Relaxed structures: P4/mmm TiAlN2(001) [rock salt (100)] on I4/mcm W2B(211)

8 cells of TiAlN2(001) on 2 of W2B(211), with [1-10] along [11-3]; the film is strained by −0.8% and −2.0% in the plane and +1.4% along its normal. The learned potential PET-MAD placed the film on the substrate, for up to three pairs of terminations. DFT then relaxed up to 6 Å on each side of the interface, with the rest of the substrate held and the rest of the film rigid, and the same atoms of each slab alone.

The interface (24 Al, 24 B, 48 N, 24 Ti and 48 W atoms), relaxed in r2SCAN+rVV10:
168
Lattice="3.6976 7.2473 0 -5.4687 7.2473 0 0 0 38.4" pbc="T T F"
B 0.942 3.391 6.896
B 0.056 10.638 6.896
W -1.242 6.94 7.121
W 3.341 6.94 7.121
W -1.359 3.904 7.234
W -2.245 11.151 7.234
B -0.114 2.01 7.316
B -0.999 9.258 7.316
W -3.366 8.649 7.37
W 1.217 8.649 7.37
W -3.578 5.61 7.575
W 1.005 5.61 7.575
B -2.519 7.131 9.027
B 2.064 7.131 9.027
W 0.876 3.412 9.191
W -0.01 10.659 9.191
W -4.766 7.669 9.4
W -0.183 7.668 9.4
W -1.306 5.152 9.458
W -2.192 12.4 9.458
W -1.438 2.178 9.749
W -2.324 9.425 9.749
B -3.567 5.696 9.93
B 1.016 5.696 9.93
B -0.362 3.785 11.174
B -1.248 11.033 11.174
W -2.463 7.218 11.316
W 2.12 7.218 11.316
W -2.604 4.214 11.637
W 1.979 4.214 11.637
W 0.79 1.816 11.685
W -0.096 9.064 11.685
W -0.188 6.051 12.036
W -1.073 13.299 12.036
B -1.502 2.155 12.211
B -2.387 9.402 12.211
B -3.62 7.693 13.31
B 0.963 7.693 13.31
W -0.351 3.796 13.485
W -1.236 11.043 13.485
W -0.435 0.793 13.822
W -2.557 5.644 13.902
W 2.046 5.639 13.878
W -1.315 8.041 13.85
W -3.517 9.869 14.235
W 1.039 9.881 14.225
B -0.241 6.029 14.384
B -1.079 13.29 14.366
B -1.553 4.224 15.594
B -2.425 11.428 15.608
W -3.689 7.648 15.746
W 0.882 7.659 15.681
W 0.773 4.675 16.003
W -0.37 2.22 16.055
W -0.12 11.901 16.106
W -1.276 9.444 16.186
W 3.178 6.449 16.305
W -1.432 6.5 16.408
B -3.487 9.943 16.546
B 1.068 9.95 16.522
B -4.926 7.917 17.84
W -1.558 4.295 17.944
B -0.388 7.946 17.916
W -2.445 11.491 17.953
W 2.004 8.441 18.1
W 0.84 5.996 18.224
W 0.632 2.956 18.378
W -3.804 5.958 18.441
W -2.611 8.569 18.421
B 3.138 6.517 18.477
W 0.018 10.148 18.635
B -1.423 6.52 18.7
Ti -0.545 8.028 20.45
Ti 3.015 6.327 20.627
Ti -2.452 4.562 20.677
Ti 0.289 5.347 20.691
Ti 2.23 9.094 20.671
Ti -1.556 10.882 20.681
Ti -3.319 7.213 20.803
N 0.305 9.936 20.849
Ti 1.265 2.675 20.866
N -2.384 9.006 20.914
N -0.592 12.677 20.967
N 0.296 0.859 21.121
N -0.609 3.597 21.06
N 1.236 7.232 21.074
N 2.133 4.525 21.172
N -1.487 6.311 21.168
Al 0.32 9.924 22.881
Al 0.274 0.864 23.021
Al -0.628 3.603 23.013
Al -1.486 6.327 23.043
Al 1.227 7.233 22.972
Al -2.381 9.022 22.97
Al -0.574 12.655 22.97
N 1.229 2.673 23.14
N -2.47 4.477 23.101
Al 2.149 4.529 23.052
N -3.332 7.221 23.119
N -0.586 8.162 23.141
N 2.136 9.048 23.132
N -1.473 10.832 23.099
N 0.315 5.411 23.18
N 3.081 6.318 23.17
Ti 1.227 2.686 25.198
Ti -2.45 4.492 25.198
Ti 0.316 5.411 25.207
Ti 3.075 6.318 25.208
Ti -3.341 7.223 25.204
Ti -0.584 8.145 25.211
Ti 2.151 9.039 25.202
Ti -1.481 10.838 25.204
N 0.294 0.882 25.264
N -0.61 3.599 25.257
N 2.151 4.501 25.258
N -1.515 6.316 25.252
N 1.24 7.223 25.279
N -2.416 9.033 25.27
N 0.335 9.942 25.313
N -0.568 12.657 25.268
Al 0.297 0.881 27.354
N 1.221 2.693 27.354
Al -0.609 3.598 27.354
N -2.438 4.504 27.354
Al 2.145 4.504 27.354
N 0.316 5.41 27.354
Al -1.514 6.316 27.354
N 3.07 6.316 27.354
N -3.343 7.222 27.354
Al 1.24 7.222 27.354
N -0.589 8.128 27.354
Al -2.418 9.034 27.354
N 2.165 9.034 27.354
Al 0.335 9.94 27.354
N -1.494 10.846 27.354
Al -0.57 12.658 27.354
N 0.296 0.88 29.457
Ti 1.22 2.692 29.46
N -0.609 3.598 29.457
Ti -2.438 4.504 29.46
N 2.145 4.504 29.457
Ti 0.315 5.41 29.46
N -1.514 6.316 29.457
Ti 3.069 6.316 29.46
Ti -3.343 7.222 29.46
N 1.24 7.222 29.457
Ti -0.59 8.128 29.46
N -2.419 9.034 29.457
Ti 2.164 9.033 29.46
N 0.335 9.94 29.457
Ti -1.495 10.845 29.46
N -0.57 12.657 29.457
Al 0.295 0.883 31.557
N 1.215 2.693 31.644
Al -0.609 3.601 31.557
N -2.443 4.505 31.644
Al 2.144 4.507 31.557
N 0.31 5.411 31.644
Al -1.514 6.319 31.557
N 3.064 6.317 31.644
N -3.349 7.223 31.644
Al 1.239 7.224 31.557
N -0.595 8.128 31.644
Al -2.419 9.036 31.557
N 2.159 9.034 31.644
Al 0.334 9.942 31.557
N -1.5 10.846 31.644
Al -0.571 12.66 31.557

The strained slab of P4/mmm TiAlN2(001) [rock salt (100)] alone (24 Al, 48 N and 24 Ti atoms), relaxed in r2SCAN+rVV10:
96
Lattice="3.6976 7.2473 0 -5.4687 7.2473 0 0 0 24" pbc="T T F"
N 0.331 0.892 6.664
Ti 1.255 2.704 6.718
N -0.574 3.61 6.664
Ti -2.404 4.516 6.718
N 2.18 4.516 6.664
Ti 0.35 5.422 6.718
N -1.479 6.328 6.664
Ti 3.104 6.328 6.718
Ti -3.308 7.234 6.718
N 1.275 7.234 6.664
Ti -0.555 8.139 6.718
N -2.384 9.046 6.664
Ti 2.199 9.045 6.718
N 0.37 9.951 6.664
Ti -1.46 10.857 6.718
N -0.535 12.669 6.664
Al 0.331 0.892 8.775
N 1.256 2.704 8.767
Al -0.574 3.61 8.775
N -2.403 4.516 8.767
Al 2.18 4.516 8.775
N 0.35 5.422 8.767
Al -1.479 6.328 8.775
N 3.104 6.328 8.767
N -3.308 7.234 8.767
Al 1.275 7.233 8.775
N -0.554 8.14 8.767
Al -2.384 9.045 8.775
N 2.199 9.045 8.767
Al 0.37 9.951 8.775
N -1.459 10.857 8.767
Al -0.535 12.669 8.775
N 0.332 0.892 10.883
Ti 1.256 2.704 10.886
N -0.573 3.61 10.883
Ti -2.403 4.516 10.886
N 2.18 4.516 10.883
Ti 0.351 5.422 10.886
N -1.478 6.328 10.883
Ti 3.105 6.328 10.886
Ti -3.308 7.234 10.886
N 1.275 7.234 10.883
Ti -0.554 8.14 10.886
N -2.383 9.046 10.883
Ti 2.2 9.045 10.886
N 0.37 9.951 10.883
Ti -1.459 10.857 10.886
N -0.534 12.669 10.883
Al 0.332 0.892 13
N 1.256 2.704 13
Al -0.573 3.61 13
N -2.402 4.516 13
Al 2.181 4.516 13
N 0.352 5.422 13
Al -1.478 6.328 13
N 3.105 6.328 13
N -3.307 7.234 13
Al 1.276 7.234 13
N -0.553 8.14 13
Al -2.383 9.046 13
N 2.2 9.045 13
Al 0.371 9.951 13
N -1.458 10.857 13
Al -0.534 12.669 13
N 0.332 0.892 15.103
Ti 1.256 2.704 15.105
N -0.573 3.61 15.103
Ti -2.403 4.515 15.105
N 2.181 4.515 15.103
Ti 0.351 5.421 15.105
N -1.478 6.327 15.103
Ti 3.105 6.327 15.105
Ti -3.308 7.233 15.105
N 1.276 7.233 15.103
Ti -0.554 8.139 15.105
N -2.383 9.045 15.103
Ti 2.2 9.045 15.105
N 0.371 9.951 15.103
Ti -1.459 10.857 15.105
N -0.534 12.669 15.103
Al 0.331 0.895 17.203
Al -0.574 3.612 17.203
Al 2.18 4.518 17.203
Al -1.479 6.33 17.203
Al 1.275 7.236 17.203
Al -2.384 9.048 17.203
Al 0.37 9.954 17.203
Al -0.535 12.671 17.203
N 1.251 2.704 17.29
N -2.408 4.516 17.29
N 0.346 5.422 17.29
N 3.1 6.328 17.29
N -3.313 7.234 17.29
N -0.559 8.14 17.29
N 2.195 9.046 17.29
N -1.464 10.858 17.29

The interface (24 Al, 24 B, 48 N, 24 Ti and 48 W atoms), relaxed in r2SCAN+rVV10:
168
Lattice="3.6976 7.2473 0 -5.4687 7.2473 0 0 0 38.4" pbc="T T F"
B 0.942 3.391 6.935
B 0.056 10.638 6.935
W -1.242 6.94 7.159
W 3.341 6.94 7.159
W -1.359 3.904 7.272
W -2.245 11.151 7.272
B -0.114 2.01 7.354
W -3.366 8.649 7.408
W 1.217 8.649 7.408
B -0.999 9.258 7.354
W -3.578 5.61 7.614
W 1.005 5.61 7.614
B -2.519 7.131 9.066
B 2.064 7.131 9.066
W 0.876 3.412 9.229
W -0.01 10.659 9.229
W -4.766 7.669 9.439
W -0.183 7.668 9.439
W -1.306 5.152 9.496
W -2.192 12.4 9.496
W -1.438 2.178 9.787
W -2.324 9.425 9.787
B -3.567 5.696 9.969
B 1.016 5.696 9.969
B -0.362 3.785 11.212
B -1.248 11.033 11.212
W -2.463 7.218 11.354
W 2.12 7.218 11.354
W 0.79 1.816 11.723
W -2.604 4.214 11.676
W 1.979 4.214 11.676
W -0.096 9.064 11.723
W -0.188 6.051 12.074
W -1.073 13.299 12.074
B -1.502 2.155 12.249
B -2.387 9.402 12.249
B -3.62 7.693 13.348
B 0.963 7.693 13.348
W -0.351 3.796 13.524
W -1.236 11.043 13.524
W -0.433 0.8 13.88
W -2.542 5.639 13.915
W 2.024 5.644 13.933
W -1.321 8.036 13.868
W -3.542 9.878 14.27
W 1.058 9.864 14.289
B -0.211 6.045 14.412
B -1.128 13.257 14.419
B -2.417 11.481 15.606
B -1.536 4.173 15.652
W -3.693 7.648 15.704
W 0.873 7.654 15.798
W 0.773 4.661 16.11
W -1.248 9.469 16.118
W -0.101 11.92 16.069
W -0.406 2.169 16.247
W -1.402 6.429 16.39
W 3.174 6.505 16.396
B -3.549 9.928 16.568
B 1.055 9.914 16.641
W -2.492 11.537 17.938
W -1.542 4.188 18.021
B -0.37 7.896 17.964
B -5.003 7.902 18.101
W -2.616 8.427 18.094
W -3.764 5.969 18.264
W 0.819 5.952 18.401
W 1.91 8.52 18.447
W -0.296 10.196 18.504
W 0.806 2.903 18.613
B -1.441 6.45 18.581
B 3.133 6.484 18.641
Al -5.047 7.796 20.52
Al -3.228 11.589 20.625
Al -1.407 6.096 20.723
Al -2.164 8.803 20.657
Al -0.618 3.382 20.805
Al -0.457 12.322 20.785
N 1.202 2.49 20.936
Al 1.359 6.986 20.977
N 2.272 8.722 21.029
Al 0.507 9.634 20.998
N 0.444 5.242 21.062
N -3.269 6.978 21.092
N -1.346 10.572 21.06
N -2.286 4.28 21.183
N -0.478 7.86 21.196
N -2.275 13.283 21.182
Ti -4.149 9.686 22.944
Ti 0.442 5.152 23.094
Ti -3.25 6.979 23.061
Ti -0.506 7.87 23.139
Ti -1.392 10.59 23.119
Ti -2.266 13.305 23.114
N -0.489 3.345 23.245
Ti -2.32 4.275 23.155
N 1.36 6.969 23.25
Ti 2.309 8.77 23.15
N 0.46 9.683 23.21
N -1.408 6.071 23.306
N -5.048 7.881 23.309
N -2.328 8.792 23.27
N -3.222 11.485 23.271
N -0.454 12.401 23.286
Al -0.475 3.344 25.286
N 0.427 5.159 25.338
Al -1.405 6.07 25.302
Al 1.358 6.96 25.292
Al -5.041 7.883 25.296
Al -2.33 8.786 25.284
N 2.275 8.782 25.33
N -4.138 9.693 25.343
Al 0.446 9.685 25.294
N -1.377 10.588 25.337
Al -3.218 11.485 25.283
Al -0.461 12.411 25.301
N -2.324 4.24 25.353
N -3.228 6.971 25.359
N -0.47 7.883 25.352
N -2.291 13.306 25.359
N -0.495 3.345 27.454
Ti -2.324 4.251 27.454
Ti 0.429 5.157 27.454
N -1.4 6.063 27.454
Ti -3.229 6.969 27.454
N 1.354 6.969 27.454
N -5.059 7.875 27.454
Ti -0.476 7.875 27.454
N -2.305 8.781 27.454
Ti 2.278 8.781 27.454
Ti -4.134 9.687 27.454
N 0.449 9.686 27.454
Ti -1.38 10.592 27.454
N -3.21 11.498 27.454
N -0.456 12.404 27.454
Ti -2.285 13.31 27.454
Al -0.495 3.346 29.551
N -2.326 4.252 29.552
N 0.427 5.157 29.552
Al -1.4 6.064 29.551
N -3.231 6.969 29.552
Al 1.354 6.97 29.551
Al -5.059 7.876 29.551
N -0.478 7.875 29.552
Al -2.305 8.781 29.551
N 2.276 8.781 29.552
N -4.136 9.687 29.552
Al 0.449 9.687 29.551
N -1.382 10.593 29.552
Al -3.21 11.499 29.551
Al -0.456 12.405 29.551
N -2.287 13.311 29.552
N -0.497 3.346 31.639
Ti -2.327 4.251 31.578
Ti 0.427 5.157 31.578
N -1.402 6.063 31.639
Ti -3.232 6.968 31.578
N 1.352 6.969 31.639
N -5.061 7.875 31.639
Ti -0.479 7.874 31.578
N -2.307 8.781 31.639
Ti 2.275 8.78 31.578
Ti -4.137 9.686 31.578
N 0.447 9.687 31.639
Ti -1.383 10.592 31.578
N -3.212 11.499 31.639
N -0.458 12.405 31.639
Ti -2.288 13.31 31.578

The strained slab of P4/mmm TiAlN2(001) [rock salt (100)] alone (24 Al, 48 N and 24 Ti atoms), relaxed in r2SCAN+rVV10:
96
Lattice="3.6976 7.2473 0 -5.4687 7.2473 0 0 0 24" pbc="T T F"
N -2.312 4.241 6.674
N 0.442 5.147 6.674
N -3.216 6.959 6.674
N -0.463 7.865 6.674
N 2.291 8.77 6.674
N -4.122 9.676 6.674
N -1.368 10.582 6.674
N -2.273 13.3 6.674
Al -0.482 3.335 6.778
Al -1.387 6.053 6.778
Al 1.366 6.959 6.778
Al -5.046 7.865 6.778
Al -2.292 8.771 6.778
Al 0.462 9.677 6.778
Al -3.197 11.488 6.778
Al -0.443 12.394 6.778
N -0.482 3.335 8.857
Ti -2.312 4.241 8.858
Ti 0.442 5.147 8.858
N -1.387 6.053 8.857
Ti -3.217 6.959 8.858
N 1.366 6.959 8.857
N -5.046 7.865 8.857
Ti -0.463 7.865 8.858
N -2.292 8.771 8.857
Ti 2.291 8.771 8.858
Ti -4.122 9.677 8.858
N 0.461 9.677 8.857
Ti -1.368 10.582 8.858
N -3.197 11.488 8.857
N -0.444 12.394 8.857
Ti -2.273 13.3 8.858
Al -0.482 3.335 10.974
N -2.312 4.241 10.989
N 0.442 5.147 10.989
Al -1.387 6.053 10.974
N -3.216 6.959 10.989
Al 1.367 6.959 10.974
Al -5.046 7.865 10.974
N -0.463 7.865 10.989
Al -2.292 8.771 10.974
N 2.291 8.77 10.989
N -4.122 9.677 10.989
Al 0.462 9.677 10.974
N -1.368 10.582 10.989
Al -3.197 11.488 10.974
Al -0.443 12.394 10.974
N -2.273 13.3 10.989
N -0.482 3.335 13.102
Ti -2.311 4.241 13.102
Ti 0.442 5.147 13.102
N -1.387 6.053 13.102
Ti -3.216 6.959 13.102
N 1.367 6.959 13.102
N -5.046 7.865 13.102
Ti -0.463 7.865 13.102
N -2.292 8.771 13.102
Ti 2.291 8.771 13.102
Ti -4.121 9.677 13.102
N 0.462 9.676 13.102
Ti -1.367 10.582 13.102
N -3.197 11.488 13.102
N -0.443 12.394 13.102
Ti -2.272 13.3 13.102
Al -0.482 3.336 15.199
N -2.313 4.242 15.2
N 0.44 5.147 15.2
Al -1.387 6.054 15.199
N -3.218 6.959 15.2
Al 1.367 6.96 15.199
Al -5.046 7.866 15.199
N -0.465 7.865 15.2
Al -2.292 8.771 15.199
N 2.289 8.771 15.2
N -4.123 9.677 15.2
Al 0.462 9.677 15.199
N -1.369 10.583 15.2
Al -3.197 11.489 15.199
Al -0.443 12.395 15.199
N -2.275 13.301 15.2
Ti -2.314 4.241 17.226
Ti 0.44 5.147 17.226
Ti -3.219 6.958 17.226
Ti -0.465 7.864 17.226
Ti 2.288 8.77 17.226
Ti -4.124 9.676 17.226
Ti -1.37 10.582 17.226
Ti -2.275 13.3 17.226
N -0.484 3.336 17.287
N -1.389 6.053 17.287
N 1.365 6.959 17.287
N -5.048 7.865 17.287
N -2.294 8.771 17.287
N 0.46 9.677 17.287
N -3.199 11.489 17.287
N -0.445 12.395 17.287
